Relaxed structures from a DFT study of the etch step (*O)2SiF(OH) + HF(g) → (*O)2SiF2 + H2O(g) (HF replacing OH) on α-quartz SiO2(0001) with 9.7 geminal silanols per nm²

They can include metastable forms, forms that only their symmetry keeps from distorting, and reference structures, such as a clean host or a free molecule. Many lattices were held, and may come from another functional. Learned potentials proposed many of the starting structures, and made any amorphous part.

A slab (2 F, 26 H, 82 O and 35 Si atoms), relaxed in r2SCAN+rVV10 with the first 56 atoms held:
145
Lattice="12.8783 0 0 -6.4392 11.153 0 0 0 25" pbc="T T F"
O 4.898 0.035 6
H 0.004 0.703 6.009
O 0.299 1.628 6
H 8.283 2.296 6.009
O 8.578 3.221 6
H 3.683 3.89 6.009
O 3.978 4.815 6
H -0.916 5.483 6.009
O -0.621 6.408 6
H 7.363 7.076 6.009
O 7.658 8.001 6
H 2.764 8.669 6.009
O 3.058 9.595 6
H -1.836 10.263 6.009
H 6.634 0.006 6.192
H 2.035 1.599 6.192
H 10.314 3.192 6.192
H 5.714 4.786 6.192
H 1.115 6.379 6.192
H -3.484 7.972 6.192
H 4.794 9.565 6.192
O 7.541 0.274 6.441
O 2.942 1.867 6.441
O -1.658 3.46 6.441
O 6.621 5.053 6.441
O 2.022 6.647 6.441
O -2.578 8.24 6.441
O 5.701 9.833 6.441
Si 4.106 0.968 7.098
Si -0.493 2.562 7.098
Si 7.786 4.155 7.098
Si 3.187 5.748 7.098
Si -1.413 7.341 7.098
Si 6.866 8.935 7.098
Si 2.267 10.528 7.098
O 9.677 0.513 7.697
O 5.077 2.107 7.697
O 0.478 3.7 7.697
O 8.757 5.293 7.697
O 4.157 6.887 7.697
O -0.442 8.48 7.697
O -5.042 10.073 7.697
O -0.869 1.538 8.291
O 7.41 3.131 8.291
O 2.81 4.724 8.291
O -1.789 6.317 8.291
O 6.49 7.911 8.291
O 1.891 9.504 8.291
O -2.709 11.097 8.291
Si 10.744 0.739 8.89
Si 6.144 2.333 8.89
Si 1.545 3.926 8.89
Si -3.054 5.519 8.89
Si 5.225 7.113 8.89
Si 0.625 8.706 8.89
Si -3.974 10.299 8.89
O 6.638 0.911 9.467
O 2.03 2.511 9.493
O 10.299 4.104 9.494
O 5.7 5.69 9.478
O 1.084 7.285 9.496
O -3.5 8.88 9.484
O 4.789 10.473 9.479
O 10.052 1.571 10.087
O 5.471 3.16 10.101
O 0.855 4.76 10.091
O 9.142 6.366 10.094
O 4.543 7.946 10.095
O -0.061 9.539 10.09
O -4.649 11.132 10.099
Si 1.734 1.474 10.697
Si 10.012 3.063 10.7
Si 5.429 4.661 10.694
Si 0.811 6.249 10.707
Si -3.77 7.859 10.707
Si 4.498 9.444 10.69
Si -0.097 11.037 10.676
O 4.872 0.117 11.304
O 0.27 1.675 11.339
O 3.035 9.671 11.335
O 8.552 3.279 11.355
O 3.967 4.859 11.352
O -0.633 6.454 11.405
O 7.67 8.105 11.405
O 7.448 0.107 11.831
O -1.733 3.277 11.831
O 6.565 4.911 11.817
O 1.959 6.478 11.824
O -2.622 8.105 11.822
O 5.622 9.679 11.829
O 2.854 1.693 11.852
Si 4.186 1.017 12.452
Si -0.435 2.583 12.481
Si 7.866 4.224 12.479
Si 3.263 5.79 12.472
Si -1.349 7.396 12.512
Si 6.906 9 12.518
Si 2.336 10.599 12.463
O 9.811 0.57 12.96
O 5.239 2.1 13.001
O 0.643 3.681 12.972
O 8.953 5.303 12.98
O 4.328 6.881 12.983
O -0.28 8.496 13.023
O -4.956 10.145 13.067
O 3.785 0.091 13.73
O -0.84 1.703 13.773
O 7.408 3.379 13.779
O 2.82 4.931 13.772
O -1.828 6.6 13.83
O 6.472 8.136 13.802
O 1.929 9.727 13.765
Si 10.757 0.834 14.263
Si 6.179 2.459 14.277
Si 1.547 4.063 14.256
Si -3.005 5.579 14.3
Si 5.239 7.21 14.29
Si 0.7 8.816 14.273
Si -3.925 10.424 14.251
O -2.11 4.32 14.816
F -3.366 9.111 14.924
O 4.953 10.678 14.924
O 6.941 1.211 14.967
O 2.283 2.805 14.984
O 6.001 5.949 14.954
O 1.421 7.54 14.953
H 10.353 3.484 15.122
H 0.994 6.676 15.141
H 6.546 0.344 15.183
H -0.343 4.761 15.203
H 5.587 5.095 15.188
H 4.513 9.84 15.154
H 8.933 1.616 15.301
O 9.893 1.781 15.286
H 4.298 3.147 15.287
O 5.253 3.328 15.311
O 0.619 4.955 15.26
H 7.987 6.195 15.333
H 3.339 7.833 15.291
O 4.291 8.043 15.326
O -0.147 9.731 15.344
F 1.809 0.081 15.412
H 1.779 2.076 15.365
O 8.947 6.169 15.476
H -1.05 9.445 15.526
